Relaxed point defects in Sr4Al6O13 (I-43m)

Each is one defect in a periodic cell, named by the atoms that it adds and removes. Nearby atoms may have rearranged, and its site needn't be the most stable one. Unless it was free, the lattice is the bulk crystal's, which may come from another functional.

O in place of one Al atom (Al23O53Sr16, charge -1), loosely relaxed in r2SCAN:
92
Lattice="-9.0639 -9.0639 0 -9.0639 0 -9.0639 0 -9.0639 -9.0639" pbc="T T T"
Sr -16.775 -16.72 -16.681
Sr -10.451 -10.511 -16.607
Sr -15.028 -12.191 -15.187
Sr -12.057 -15.118 -14.809
O -7.724 -7.808 -14.23
O -10.471 -10.383 -14.132
Al -9.017 -6.773 -13.684
Al -11.345 -8.971 -13.614
O -13.562 -13.586 -13.549
Al -9.112 -11.347 -13.538
Al -6.806 -9.128 -13.509
O -10.459 -7.557 -13.105
O -7.879 -10.328 -12.819
O -9.879 -12.5 -12.452
O -5.764 -8.342 -12.325
O -8.488 -5.819 -12.325
Sr -15.083 -14.977 -12.159
Sr -12.22 -11.968 -12.224
O -12.208 -9.432 -12.164
Al -8.989 -13.699 -11.495
Al -4.449 -8.982 -11.362
Al -13.653 -8.919 -11.311
Al -9.194 -4.565 -11.312
O -7.466 -12.992 -11.122
Sr -10.395 -16.726 -10.687
O -5.017 -10.416 -10.574
Sr -10.604 -7.698 -10.626
Sr -16.604 -10.568 -10.435
O -14.133 -10.363 -10.442
O -3.807 -7.677 -10.376
O -7.818 -3.963 -10.403
O -10.191 -14.317 -10.333
Sr -7.498 -10.798 -10.316
O -13.135 -7.562 -10.32
O -10.504 -5.237 -10.329
O -12.204 -12.3 -9.765
O -5.838 -5.859 -9.698
Al -11.212 -13.604 -9.11
Al -13.542 -11.362 -9.122
O -9.18 -8.997 -9.102
Al -6.804 -4.533 -9.103
O -9.047 -0.054 -9.082
Al -4.651 -11.214 -9.048
Al -4.475 -6.767 -9.036
Al -11.479 -4.6 -8.99
Al -13.693 -6.87 -8.827
O -6.524 -13.909 -8.596
O -5.903 -3.141 -8.567
O -3.189 -5.758 -8.36
O -6.207 -11.439 -8.334
O -12.429 -5.865 -8.191
O -10.145 -12.888 -7.895
O -3.749 -10.313 -7.824
O -5.175 -7.764 -7.763
O -10.406 -3.887 -7.795
O -12.961 -10.533 -7.704
O -14.365 -7.987 -7.688
Sr -7.634 -7.602 -7.74
O -7.658 -5.092 -7.692
Sr -10.497 -10.453 -7.632
O -7.321 -14.263 -7.4
Al -8.929 -13.535 -6.847
Al -4.507 -9.088 -6.817
Al -9.062 -4.475 -6.837
Al -13.647 -9.247 -6.731
O -0.464 -5.918 -6.079
Sr -6.004 -3.245 -6.047
O -12.282 -8.525 -5.934
O -3.178 -8.39 -5.914
Sr -3.007 -5.97 -5.887
O -9.617 -5.854 -5.941
O -8.481 -3.096 -5.912
O -8.385 -12.323 -5.747
O -5.665 -9.775 -5.686
O -5.828 -0.844 -5.693
O -7.816 -7.945 -5.341
O -10.331 -10.391 -5.204
Al -9.032 -6.893 -4.663
Al -11.312 -9.09 -4.606
Al -9.073 -11.353 -4.463
Al -6.785 -9.102 -4.512
O -4.522 -4.535 -4.51
O -10.505 -7.643 -4.096
O -7.764 -10.391 -3.795
O -5.939 -8.334 -3.175
O -8.465 -6.136 -3.219
O -0.771 -3.219 -3.173
O -3.072 -0.554 -3.181
Sr -3.273 -2.994 -2.965
Sr -6.052 -5.752 -2.814
O -3.528 -3.408 -0.548
O -6.229 -6.108 -0.254

O in place of one Al atom (Al23O53Sr16, charge -3), loosely relaxed in r2SCAN:
92
Lattice="-9.0639 -9.0639 0 -9.0639 0 -9.0639 0 -9.0639 -9.0639" pbc="T T T"
Sr -16.536 -16.447 -16.842
Sr -10.433 -10.625 -16.799
Sr -12.319 -15.015 -15.302
Sr -15.243 -12.39 -15.235
O -10.412 -10.314 -14.36
O -7.848 -7.804 -14.277
Al -9.2 -11.355 -13.653
O -13.617 -13.686 -13.615
Al -6.89 -9.117 -13.647
Al -11.342 -9.031 -13.623
Al -9.086 -6.774 -13.569
O -7.79 -10.5 -13.055
O -10.354 -7.784 -12.885
O -9.956 -12.321 -12.41
O -12.284 -9.74 -12.332
O -5.95 -8.488 -12.305
Sr -15.001 -15.117 -12.174
O -8.368 -5.845 -12.235
Sr -12.336 -12.165 -12.134
Al -9.102 -13.602 -11.53
Al -4.595 -9.061 -11.372
Al -13.571 -9.106 -11.324
Al -9.029 -4.513 -11.284
O -7.663 -12.965 -10.852
O -5.051 -10.557 -10.633
Sr -16.606 -10.299 -10.552
Sr -10.657 -16.797 -10.484
O -10.354 -14.338 -10.501
Sr -7.514 -10.732 -10.459
Sr -10.454 -7.686 -10.476
O -14.158 -10.495 -10.392
O -4.096 -7.69 -10.422
O -10.294 -5.227 -10.302
O -7.757 -3.743 -10.332
O -12.802 -7.972 -10.247
O -12.242 -12.357 -9.659
O -5.876 -5.756 -9.696
Al -11.245 -13.699 -9.134
Al -4.428 -11.222 -9.12
Al -13.712 -6.991 -9.099
Al -11.398 -4.516 -9.14
Al -13.523 -11.355 -8.993
O -9.062 -9.133 -9.031
Al -4.598 -6.76 -9.044
Al -6.809 -4.435 -9.034
O -12.552 -5.731 -8.7
O -5.338 -12.591 -8.451
O -3.168 -5.933 -8.474
O -6.225 -11.325 -8.352
O -5.807 -3.194 -8.302
O -3.715 -10.106 -7.955
O -10.248 -13.122 -7.838
O -7.793 -5.141 -7.773
O -12.837 -10.373 -7.708
O -5.232 -7.674 -7.69
Sr -7.677 -7.608 -7.685
O -10.594 -4.065 -7.651
Sr -10.347 -10.683 -7.546
O -14.05 -7.679 -7.518
O -7.516 -14.302 -6.945
Al -4.504 -9.036 -6.811
Al -9.179 -4.655 -6.825
Al -13.505 -9.099 -6.694
Al -9.049 -13.624 -6.645
O -9.745 -6.128 -6.06
O -8.644 -12.052 -5.96
Sr -3.225 -5.891 -5.966
O -8.608 -3.28 -5.914
O -5.696 -9.826 -5.803
O -3.252 -8.304 -5.814
Sr -6.158 -3.119 -5.834
O -5.792 -0.708 -5.798
O -12.238 -8.363 -5.733
O -0.861 -5.696 -5.609
O -7.717 -7.897 -5.312
O -10.56 -10.465 -5.061
Al -9.011 -6.911 -4.665
Al -6.715 -9.131 -4.564
Al -9.13 -11.297 -4.487
Al -11.281 -9.012 -4.46
O -4.568 -4.409 -4.478
O -7.77 -10.382 -3.898
O -10.187 -7.852 -3.805
O -8.432 -5.755 -3.543
O -5.855 -8.486 -3.183
O -0.653 -3.237 -3.188
Sr -3.102 -2.905 -3.134
O -3.115 -0.456 -3.075
Sr -6.186 -5.66 -2.69
O -6.218 -6.791 -0.685
O -2.961 -3.003 -0.682
O -0.048 -0.015 -0.049

O in place of one Al atom (Al23O53Sr16, charge -5), loosely relaxed in r2SCAN:
92
Lattice="-9.0639 -9.0639 0 -9.0639 0 -9.0639 0 -9.0639 -9.0639" pbc="T T T"
O -13.382 -12.794 -17.273
Sr -16.466 -16.383 -17.03
Sr -10.389 -10.666 -16.919
Sr -12.311 -14.855 -15.372
O -10.377 -10.283 -14.435
O -7.778 -7.662 -14.035
Al -9.221 -11.419 -13.782
O -13.682 -13.773 -13.566
Al -11.347 -9.092 -13.573
Al -6.943 -9.125 -13.568
Al -9.18 -6.804 -13.392
O -7.818 -10.574 -13.15
O -10.363 -7.905 -12.719
O -10.013 -12.402 -12.57
O -12.384 -9.948 -12.438
Sr -15.183 -15.216 -12.312
Sr -12.382 -12.338 -12.094
O -6.064 -8.647 -12.126
O -8.578 -5.854 -12.015
Al -9.144 -13.563 -11.556
Al -4.602 -9.243 -11.366
Al -13.561 -9.276 -11.326
Al -9.227 -4.395 -11.24
O -7.793 -12.852 -10.777
O -4.96 -10.818 -10.719
Sr -16.65 -10.374 -10.637
O -10.401 -14.298 -10.547
Sr -7.461 -10.608 -10.451
O -10.746 -4.86 -10.512
Sr -10.712 -16.816 -10.443
O -14.2 -10.641 -10.367
O -4.123 -7.906 -10.356
O -12.747 -8.194 -10.254
Sr -10.483 -7.374 -10.243
O -7.917 -3.769 -10.224
O -5.833 -5.772 -9.846
O -12.2 -12.333 -9.557
Al -13.559 -7.076 -9.163
Al -11.243 -13.731 -9.133
Al -4.61 -6.803 -9.106
Al -6.889 -4.599 -9.05
Al -4.442 -11.122 -8.962
O -9.183 -9.17 -9.042
Al -11.75 -4.286 -9.011
Al -13.596 -11.461 -8.937
O -12.202 -6.056 -8.75
O -3.128 -6.022 -8.609
O -6.162 -10.588 -8.411
O -5.839 -3.386 -8.281
O -3.589 -9.915 -7.892
O -7.888 -5.429 -7.878
O -10.34 -13.25 -7.741
Sr -10.463 -10.748 -7.678
O -14.115 -7.8 -7.663
O -10.595 -4.105 -7.666
O -12.987 -10.497 -7.589
Sr -7.426 -8.298 -7.589
O -5.136 -7.492 -7.59
O -7.549 -14.276 -7.077
Al -9.181 -4.754 -6.894
Al -4.428 -8.911 -6.763
Al -13.547 -9.088 -6.679
Al -9.065 -13.665 -6.596
Sr -6.14 -12.265 -6.646
O -8.636 -12.049 -6.052
Sr -3.247 -5.83 -6.053
O -8.545 -3.336 -6.031
O -9.836 -6.038 -5.906
O -5.707 -9.643 -5.814
O -12.294 -8.276 -5.773
Sr -6.11 -3.032 -5.827
O -3.245 -8.194 -5.668
O -5.834 -0.611 -5.74
O -0.844 -5.716 -5.5
O -10.412 -10.263 -5.246
O -7.735 -7.855 -5.227
Al -9.086 -11.211 -4.611
Al -9.031 -6.868 -4.603
Al -6.697 -9.069 -4.506
Al -11.291 -8.947 -4.534
O -4.559 -4.376 -4.502
O -7.721 -10.377 -3.963
O -10.238 -7.807 -3.753
O -8.386 -5.755 -3.454
O -0.582 -3.11 -3.282
O -3.184 -0.514 -3.241
O -5.894 -8.591 -3.045
Sr -3.033 -2.97 -2.951
Sr -6.163 -5.387 -2.665
O -5.994 -6.539 -0.725
O -2.706 -2.578 -0.614
O -9.002 -8.992 -0.107

O in place of one Al atom (Al23O53Sr16, charge -2, atomic moments summing to 0.9 μB), loosely relaxed in r2SCAN:
92
Lattice="-9.0639 -9.0639 0 -9.0639 0 -9.0639 0 -9.0639 -9.0639" pbc="T T T"
Sr -16.526 -16.394 -16.904
Sr -10.35 -10.515 -16.651
Sr -12.327 -15.107 -15.207
Sr -15.271 -12.452 -15.071
O -7.881 -7.817 -14.381
O -10.456 -10.406 -14.234
Al -6.886 -9.078 -13.7
O -13.616 -13.685 -13.584
Al -9.151 -11.373 -13.605
Al -11.325 -9.052 -13.563
Al -9.08 -6.775 -13.624
O -7.784 -10.439 -13.055
O -10.332 -7.78 -12.901
O -5.959 -8.416 -12.352
O -9.851 -12.332 -12.33
O -8.336 -5.855 -12.306
Sr -12.24 -12.127 -12.201
O -12.261 -9.694 -12.236
Sr -14.991 -15.061 -12.079
Al -8.995 -13.621 -11.466
Al -4.641 -9.008 -11.372
Al -13.613 -9.048 -11.321
Al -9.002 -4.581 -11.299
O -7.498 -12.938 -10.956
Sr -7.636 -10.662 -10.561
Sr -10.522 -16.691 -10.501
Sr -16.671 -10.488 -10.505
Sr -10.509 -7.725 -10.488
O -3.981 -7.641 -10.498
O -10.222 -14.285 -10.379
O -14.224 -10.429 -10.395
O -5.242 -10.284 -10.357
O -10.325 -5.27 -10.379
O -12.871 -7.862 -10.278
O -7.695 -3.906 -10.339
O -12.276 -12.372 -9.746
O -5.884 -5.886 -9.611
Al -4.343 -11.197 -9.205
Al -11.359 -4.524 -9.175
Al -11.23 -13.635 -9.108
Al -13.543 -11.361 -9.058
Al -13.688 -6.885 -9.067
Al -4.506 -6.804 -9.059
O -9.072 -9.112 -9.029
Al -6.779 -4.523 -8.993
O -12.47 -5.709 -8.563
O -3.123 -5.911 -8.479
O -5.524 -12.32 -8.396
O -6.739 -11.679 -8.348
O -5.802 -3.222 -8.348
O -3.711 -10.275 -7.877
O -10.284 -12.999 -7.796
O -12.847 -10.4 -7.769
O -10.436 -3.92 -7.818
O -5.102 -7.75 -7.711
Sr -7.563 -7.648 -7.739
O -7.743 -5.175 -7.688
Sr -10.365 -10.58 -7.473
O -14.067 -7.686 -7.55
O -7.541 -14.255 -6.937
Al -13.53 -9.131 -6.767
Al -4.474 -9.114 -6.794
Al -9.162 -4.607 -6.832
Al -9.076 -13.567 -6.633
O -9.825 -5.988 -5.981
Sr -3.226 -5.989 -5.994
O -8.615 -12.04 -5.882
O -5.776 -9.839 -5.871
O -8.578 -3.244 -5.903
Sr -6.126 -3.124 -5.883
O -12.216 -8.468 -5.823
O -3.207 -8.412 -5.815
O -5.806 -0.713 -5.842
O -0.887 -5.662 -5.615
O -7.806 -7.895 -5.341
O -10.572 -10.524 -4.981
Al -9.098 -6.908 -4.66
Al -6.74 -9.087 -4.59
O -4.546 -4.466 -4.573
Al -11.376 -9.083 -4.453
Al -9.095 -11.27 -4.426
O -7.74 -10.338 -3.856
O -10.336 -7.844 -3.849
O -8.475 -5.896 -3.411
O -5.807 -8.381 -3.283
Sr -3 -3.052 -3.299
O -3.294 -0.62 -3.155
O -0.557 -3.198 -3.094
Sr -6.119 -5.745 -2.818
O -3.112 -3.14 -0.834
O -6.164 -6.508 -0.635
O -9.088 -9.084 -0.064

O in place of one Al atom (Al23O53Sr16, charge -4, atomic moments summing to 0.9 μB), loosely relaxed in r2SCAN:
92
Lattice="-9.0639 -9.0639 0 -9.0639 0 -9.0639 0 -9.0639 -9.0639" pbc="T T T"
O -13.304 -12.803 -17.17
Sr -16.459 -16.394 -17.009
Sr -10.318 -10.671 -16.904
Sr -12.309 -14.904 -15.382
O -10.386 -10.288 -14.447
O -7.745 -7.631 -14.032
Al -9.231 -11.408 -13.762
O -13.754 -13.729 -13.639
Al -11.362 -9.091 -13.597
Al -6.946 -9.111 -13.557
Al -9.168 -6.789 -13.413
O -7.859 -10.528 -13.115
O -10.37 -7.889 -12.771
O -10.014 -12.402 -12.556
O -12.378 -9.952 -12.447
Sr -15.184 -15.234 -12.308
Sr -12.389 -12.329 -12.112
O -6.089 -8.674 -12.08
O -8.567 -5.859 -12.021
Al -9.126 -13.567 -11.555
Al -13.573 -9.255 -11.367
Al -4.62 -9.228 -11.304
Al -9.209 -4.408 -11.236
O -7.705 -12.859 -10.905
Sr -16.679 -10.383 -10.635
O -10.371 -14.242 -10.492
O -5.031 -10.736 -10.495
Sr -7.566 -10.588 -10.525
O -10.722 -4.888 -10.51
Sr -10.64 -16.727 -10.407
O -14.237 -10.595 -10.39
O -4.066 -7.85 -10.392
O -12.765 -8.181 -10.28
Sr -10.509 -7.386 -10.311
O -7.922 -3.768 -10.208
O -5.847 -5.771 -9.837
O -12.22 -12.29 -9.587
Al -13.561 -7.075 -9.165
Al -11.259 -13.668 -9.112
Al -4.593 -6.78 -9.119
Al -13.607 -11.411 -8.961
O -9.16 -9.116 -9.047
Al -6.87 -4.567 -9.046
Al -11.693 -4.332 -8.997
Al -4.267 -11.176 -8.894
O -12.186 -6.072 -8.755
O -3.143 -5.966 -8.584
O -6.073 -10.597 -8.447
O -5.838 -3.344 -8.292
O -3.532 -9.914 -7.867
O -7.838 -5.394 -7.835
O -10.358 -13.169 -7.724
O -10.542 -4.118 -7.667
Sr -10.459 -10.683 -7.648
O -12.993 -10.46 -7.607
Sr -7.562 -7.921 -7.624
O -14.091 -7.752 -7.632
O -5.159 -7.522 -7.642
O -7.56 -14.262 -7.128
Al -9.157 -4.754 -6.854
Al -4.448 -8.914 -6.789
Al -13.565 -9.078 -6.672
Al -9.063 -13.633 -6.619
Sr -6.073 -12.423 -6.51
O -8.585 -12.045 -6.036
Sr -3.223 -5.837 -6.035
O -8.529 -3.347 -5.98
O -5.765 -9.716 -5.936
O -9.806 -6.101 -5.938
Sr -6.093 -3.029 -5.828
O -12.31 -8.305 -5.74
O -3.305 -8.199 -5.659
O -5.859 -0.606 -5.742
O -0.824 -5.702 -5.525
O -10.447 -10.322 -5.208
O -7.762 -7.876 -5.236
Al -9.077 -11.225 -4.6
Al -6.699 -9.105 -4.579
Al -9.09 -6.942 -4.584
Al -11.357 -9.028 -4.492
O -4.572 -4.411 -4.505
O -7.709 -10.383 -3.957
O -10.299 -7.88 -3.732
O -8.482 -5.851 -3.402
O -0.574 -3.118 -3.264
O -3.299 -0.641 -3.253
O -5.842 -8.536 -3.173
Sr -3.03 -3.06 -2.964
Sr -6.188 -5.608 -2.778
O -6.004 -6.56 -0.725
O -2.675 -2.626 -0.614
O -8.996 -8.992 -0.097

Sr in place of one O atom (Al24O51Sr17, charge +2), loosely relaxed in r2SCAN:
92
Lattice="-9.0639 -9.0639 0 -9.0639 0 -9.0639 0 -9.0639 -9.0639" pbc="T T T"
Sr -10.342 -10.965 -16.77
Sr -16.482 -16.715 -16.597
Sr -11.989 -14.936 -15.085
Sr -15.065 -12.25 -14.96
O -10.331 -10.185 -14.394
Al -9.112 -11.282 -13.666
Al -11.375 -9.015 -13.564
O -13.527 -13.611 -13.543
Al -6.958 -8.909 -13.512
Al -8.906 -7.009 -13.54
O -7.689 -10.457 -13.041
O -10.407 -7.704 -12.914
O -9.744 -12.286 -12.359
O -8.393 -5.787 -12.387
O -12.29 -9.812 -12.323
Sr -15.003 -15.018 -12.139
O -5.931 -8.461 -12.138
Sr -12.196 -12.235 -11.942
Al -9.077 -4.507 -11.392
Al -9.075 -13.535 -11.289
Al -13.561 -9.16 -11.313
Al -4.478 -9.032 -11.329
Sr -10.448 -16.638 -10.792
Sr -16.546 -10.439 -10.551
O -12.95 -7.706 -10.576
Sr -7.486 -10.42 -10.533
O -10.437 -14.196 -10.35
O -4.965 -10.447 -10.408
O -3.824 -7.72 -10.35
Sr -10.497 -7.619 -10.449
O -10.339 -5.19 -10.391
O -7.76 -3.823 -10.426
O -7.811 -12.842 -10.28
O -14.092 -10.489 -10.308
O -5.695 -5.677 -9.745
O -12.215 -12.284 -9.41
Al -13.576 -6.792 -9.22
Al -6.696 -13.499 -9.077
O -9.069 -9.137 -9.057
Al -6.808 -4.486 -9.089
Al -4.567 -6.798 -9.042
Al -11.289 -4.638 -9.05
Al -11.323 -13.692 -8.933
Al -13.615 -11.368 -8.883
Al -4.379 -11.223 -8.947
O -0.134 -8.929 -8.917
O -12.223 -5.986 -8.506
O -5.725 -12.189 -8.367
O -3.155 -6.011 -8.273
O -5.968 -3.151 -8.325
O -14.205 -7.832 -7.982
O -7.763 -5.258 -7.854
O -5.289 -7.788 -7.79
O -7.553 -14.246 -7.726
Sr -10.544 -10.684 -7.742
O -3.669 -10.132 -7.727
O -10.463 -4.21 -7.58
O -10.402 -13.212 -7.525
O -13.049 -10.469 -7.492
Sr -1.762 -7.863 -7.508
Sr -7.735 -7.673 -7.518
Al -8.932 -13.783 -6.764
Al -13.615 -8.967 -6.795
Al -8.977 -4.64 -6.785
Al -4.592 -8.996 -6.724
O -0.396 -6.29 -6.059
O -8.508 -3.15 -5.987
O -12.301 -8.299 -5.869
O -6.039 -0.257 -5.906
O -5.815 -9.796 -5.787
O -9.512 -5.977 -5.835
Sr -6.031 -2.802 -5.847
O -8.428 -12.481 -5.742
O -3.357 -8.187 -5.706
Sr -2.997 -5.553 -5.676
O -10.391 -10.417 -5.331
O -7.505 -7.683 -5.041
Al -11.305 -9.079 -4.658
Al -9.151 -11.401 -4.566
Al -6.789 -9.17 -4.473
Al -8.923 -6.841 -4.473
O -4.59 -4.38 -4.437
O -10.242 -7.859 -4.002
O -7.823 -10.46 -3.917
O -0.81 -3.242 -3.253
O -3.184 -0.557 -3.284
Sr -5.966 -6.123 -3.158
O -8.459 -5.899 -3.066
O -5.983 -8.658 -3.011
Sr -3.224 -2.968 -2.86
O -5.745 -5.706 -0.765
O -2.989 -3.113 -0.4

Sr in place of one O atom (Al24O51Sr17, charge +4), loosely relaxed in r2SCAN:
92
Lattice="-9.0639 -9.0639 0 -9.0639 0 -9.0639 0 -9.0639 -9.0639" pbc="T T T"
Sr -10.565 -10.562 -16.62
Sr -16.905 -16.905 -16.16
Sr -12.067 -14.896 -14.968
Sr -14.918 -12.054 -14.956
O -6.127 -9.292 -14.948
O -10.01 -10.022 -14.226
Al -8.959 -11.298 -13.601
Al -11.293 -8.983 -13.593
O -13.547 -13.534 -13.493
Al -6.448 -9.393 -13.289
Al -9.396 -6.491 -13.294
O -7.506 -10.623 -12.837
O -10.604 -7.551 -12.805
O -9.709 -12.28 -12.372
O -12.291 -9.735 -12.379
O -6 -8.317 -12.08
O -8.33 -5.963 -12.114
Sr -14.938 -14.914 -12.015
Sr -12.154 -12.167 -11.952
Al -9.12 -13.557 -11.331
Al -13.559 -9.126 -11.336
Al -4.621 -9.084 -11.236
Al -9.087 -4.601 -11.24
O -10.529 -14.119 -10.462
Sr -16.573 -10.722 -10.456
O -14.143 -10.526 -10.462
Sr -10.708 -16.547 -10.44
O -7.836 -12.946 -10.324
Sr -7.657 -10.536 -10.281
O -5.209 -10.42 -10.304
O -12.948 -7.842 -10.33
O -3.951 -7.796 -10.321
Sr -10.538 -7.646 -10.253
O -10.402 -5.207 -10.291
O -7.768 -3.967 -10.341
O -5.823 -5.831 -9.634
O -12.163 -12.154 -9.403
Al -6.745 -13.601 -9.125
Al -13.602 -6.743 -9.136
Al -11.326 -13.625 -8.992
Al -4.535 -11.351 -8.978
Al -13.64 -11.324 -8.994
Al -4.583 -6.849 -8.986
Al -6.846 -4.593 -8.986
Al -11.348 -4.532 -8.978
O -9.157 -9.161 -8.875
O -3.157 -5.971 -8.485
O -5.97 -3.171 -8.471
O -5.868 -12.319 -8.362
O -12.316 -5.871 -8.375
O -7.724 -14.518 -7.956
O -14.53 -7.716 -7.973
O -7.778 -5.246 -7.673
O -10.398 -13.222 -7.563
Sr -10.677 -10.67 -7.591
O -13.231 -10.388 -7.57
O -3.946 -10.438 -7.596
O -5.226 -7.747 -7.645
O -10.453 -3.946 -7.583
Sr -7.683 -7.694 -7.438
Al -8.89 -13.743 -6.863
Al -13.743 -8.873 -6.879
Al -4.528 -9.041 -6.699
Al -9.048 -4.537 -6.703
Sr -2.967 -5.901 -6.102
Sr -5.893 -2.945 -6.091
O -8.346 -12.392 -5.89
O -3.116 -8.366 -5.902
O -12.385 -8.321 -5.921
O -0.258 -6.14 -5.885
O -8.359 -3.129 -5.911
O -5.807 -9.637 -5.663
O -9.648 -5.802 -5.652
O -10.487 -10.469 -5.121
O -7.728 -7.718 -4.957
O -4.463 -4.46 -4.719
Al -9.103 -11.45 -4.581
Al -11.478 -9.087 -4.595
Al -6.859 -9.126 -4.386
Al -9.142 -6.862 -4.378
O -7.819 -10.488 -3.837
O -10.507 -7.822 -3.825
Sr -5.914 -5.898 -3.555
O -0.688 -3.498 -3.363
O -3.589 -0.679 -3.432
Sr -3.114 -3.09 -3.072
O -6.014 -8.461 -2.954
O -8.473 -6.024 -2.941
Sr -7.396 -7.411 -1.163
O -5.725 -5.721 -0.928
O -3.137 -3.137 -0.559
O -8.894 -8.891 -0.005

Sr in place of one O atom (Al24O51Sr17, charge +3, atomic moments summing to 0.4 μB), loosely relaxed in r2SCAN:
92
Lattice="-9.0639 -9.0639 0 -9.0639 0 -9.0639 0 -9.0639 -9.0639" pbc="T T T"
Sr -10.592 -10.588 -16.739
Sr -16.873 -16.862 -16.236
Sr -12.075 -14.91 -14.952
Sr -14.92 -12.072 -14.948
O -6.161 -9.296 -14.935
O -9.324 -6.158 -14.936
O -10.276 -10.282 -14.324
Al -9.068 -11.354 -13.615
Al -11.35 -9.081 -13.606
O -13.55 -13.547 -13.468
Al -6.902 -9.065 -13.392
Al -9.08 -6.901 -13.395
O -7.76 -10.442 -12.859
O -10.437 -7.778 -12.842
O -9.761 -12.339 -12.349
O -12.343 -9.782 -12.349
O -8.378 -5.973 -12.155
O -5.991 -8.367 -12.133
Sr -14.966 -14.947 -11.998
Sr -12.177 -12.193 -11.917
Al -9.121 -13.562 -11.285
Al -13.563 -9.127 -11.29
Al -4.618 -9.107 -11.309
Al -9.108 -4.611 -11.309
Sr -10.772 -16.622 -10.479
Sr -16.654 -10.784 -10.49
O -10.501 -14.162 -10.389
O -14.196 -10.489 -10.385
Sr -7.647 -10.489 -10.366
O -5.185 -10.466 -10.371
Sr -10.493 -7.64 -10.354
O -10.462 -5.18 -10.369
O -7.777 -4.031 -10.354
O -7.821 -12.907 -10.322
O -12.912 -7.83 -10.319
O -4.016 -7.795 -10.343
O -5.732 -5.738 -9.633
O -12.234 -12.218 -9.364
Al -6.736 -13.576 -9.119
Al -13.574 -6.733 -9.123
Al -4.527 -11.317 -8.987
Al -4.575 -6.845 -8.98
Al -6.844 -4.585 -8.977
Al -11.316 -4.523 -8.987
Al -11.34 -13.665 -8.941
Al -13.687 -11.332 -8.942
O -9.162 -9.16 -8.926
O -5.826 -12.314 -8.356
O -3.132 -6.029 -8.413
O -12.309 -5.827 -8.361
O -6.036 -3.141 -8.402
O -7.718 -14.47 -7.944
O -14.478 -7.704 -7.947
O -5.29 -7.761 -7.69
O -7.78 -5.308 -7.706
Sr -10.68 -10.664 -7.622
O -3.953 -10.372 -7.624
O -10.377 -3.952 -7.62
O -10.396 -13.216 -7.531
O -13.234 -10.386 -7.534
Sr -7.72 -7.731 -7.439
Al -8.89 -13.754 -6.815
Al -13.76 -8.876 -6.82
Al -4.555 -9.002 -6.71
Al -9.004 -4.561 -6.712
Sr -2.858 -5.876 -5.992
Sr -5.873 -2.832 -5.984
O -12.401 -8.321 -5.86
O -8.33 -12.405 -5.846
O -3.215 -8.31 -5.815
O -8.303 -3.222 -5.824
O -5.831 -9.64 -5.698
O -9.645 -5.822 -5.682
O -10.4 -10.394 -5.196
O -7.667 -7.66 -4.96
O -4.425 -4.418 -4.668
Al -9.07 -11.396 -4.578
Al -11.408 -9.066 -4.582
Al -6.82 -9.083 -4.396
Al -9.093 -6.823 -4.386
O -7.779 -10.431 -3.851
O -10.444 -7.782 -3.844
Sr -5.89 -5.872 -3.574
O -0.639 -3.319 -3.266
O -3.356 -0.647 -3.296
O -5.963 -8.43 -2.975
Sr -3.073 -3.068 -2.997
O -8.444 -5.983 -2.949
Sr -7.399 -7.432 -1.259
O -5.715 -5.714 -0.912
O -3.084 -3.083 -0.492
O -8.898 -8.895 -0.082

Al in place of one O atom (Al25O51Sr16, charge +1), relaxed in r2SCAN:
92
Lattice="-9.0639 -9.0639 0 -9.0639 0 -9.0639 0 -9.0639 -9.0639" pbc="T T T"
Sr -16.466 -16.466 -16.469
Sr -10.461 -10.455 -16.513
Sr -12.264 -15.093 -15.096
Sr -15.094 -12.264 -15.093
O -10.381 -10.385 -14.145
O -7.593 -7.596 -14.036
O -13.613 -13.613 -13.614
Al -6.732 -9.061 -13.595
Al -9.059 -6.736 -13.597
Al -9.043 -11.303 -13.527
Al -11.298 -9.045 -13.531
O -7.694 -10.355 -12.943
O -10.35 -7.699 -12.939
O -5.62 -8.484 -12.38
O -8.486 -5.62 -12.385
Sr -15.095 -15.091 -12.264
Sr -12.122 -12.117 -12.123
O -9.657 -12.128 -12.125
O -12.14 -9.657 -12.141
Al -9.04 -13.529 -11.3
Al -4.442 -9.122 -11.296
Al -13.53 -9.042 -11.3
Al -9.118 -4.445 -11.296
Sr -7.663 -10.512 -10.516
Sr -10.51 -7.663 -10.512
Sr -10.462 -16.516 -10.45
O -10.37 -14.15 -10.374
O -7.688 -12.939 -10.359
Sr -16.514 -10.453 -10.446
O -14.146 -10.379 -10.38
O -5.188 -10.436 -10.435
O -3.831 -7.798 -10.361
O -12.935 -7.698 -10.352
O -10.427 -5.189 -10.429
O -7.792 -3.827 -10.366
O -5.927 -5.927 -9.757
O -12.146 -12.149 -9.663
Al -6.731 -13.593 -9.062
Al -4.44 -11.294 -9.121
Al -4.543 -6.799 -9.106
Al -13.59 -6.735 -9.06
Al -6.798 -4.542 -9.107
Al -11.292 -4.442 -9.119
Al -11.298 -13.532 -9.044
Al -13.53 -11.301 -9.045
O -9.032 -9.033 -9.033
O -5.614 -12.382 -8.484
O -3.246 -5.786 -8.511
O -12.378 -5.619 -8.485
O -5.784 -3.247 -8.511
O -3.83 -10.359 -7.797
O -10.364 -3.829 -7.79
O -10.355 -12.935 -7.697
Sr -10.509 -10.508 -7.659
O -12.934 -10.353 -7.701
O -5.106 -7.705 -7.706
O -7.707 -5.105 -7.71
O -7.597 -14.031 -7.6
O -14.028 -7.594 -7.594
Sr -7.582 -7.579 -7.576
Al -4.544 -9.105 -6.798
Al -9.106 -4.549 -6.799
Al -9.061 -13.593 -6.737
Al -13.588 -9.061 -6.737
Sr -3.136 -6.129 -6.128
Sr -6.135 -3.133 -6.129
O -0.637 -5.95 -5.952
O -5.931 -9.756 -5.93
O -9.755 -5.947 -5.946
O -5.94 -0.639 -5.947
O -3.249 -8.511 -5.782
O -8.514 -3.263 -5.772
O -8.485 -12.382 -5.621
O -12.372 -8.484 -5.626
O -10.419 -10.423 -5.187
O -7.71 -7.713 -5.102
O -4.711 -4.705 -4.706
Al -6.798 -9.108 -4.54
Al -9.108 -6.8 -4.546
Al -9.115 -11.295 -4.443
Al -11.292 -9.117 -4.442
O -7.785 -10.371 -3.822
O -10.37 -7.785 -3.825
Sr -3.414 -3.392 -3.395
O -5.781 -8.508 -3.25
O -8.512 -5.772 -3.263
Sr -6.134 -6.129 -3.135
O -0.895 -2.977 -2.977
O -2.975 -0.893 -2.979
Al -1.71 -1.719 -1.724
O -2.969 -2.973 -0.892
O -5.944 -5.948 -0.638
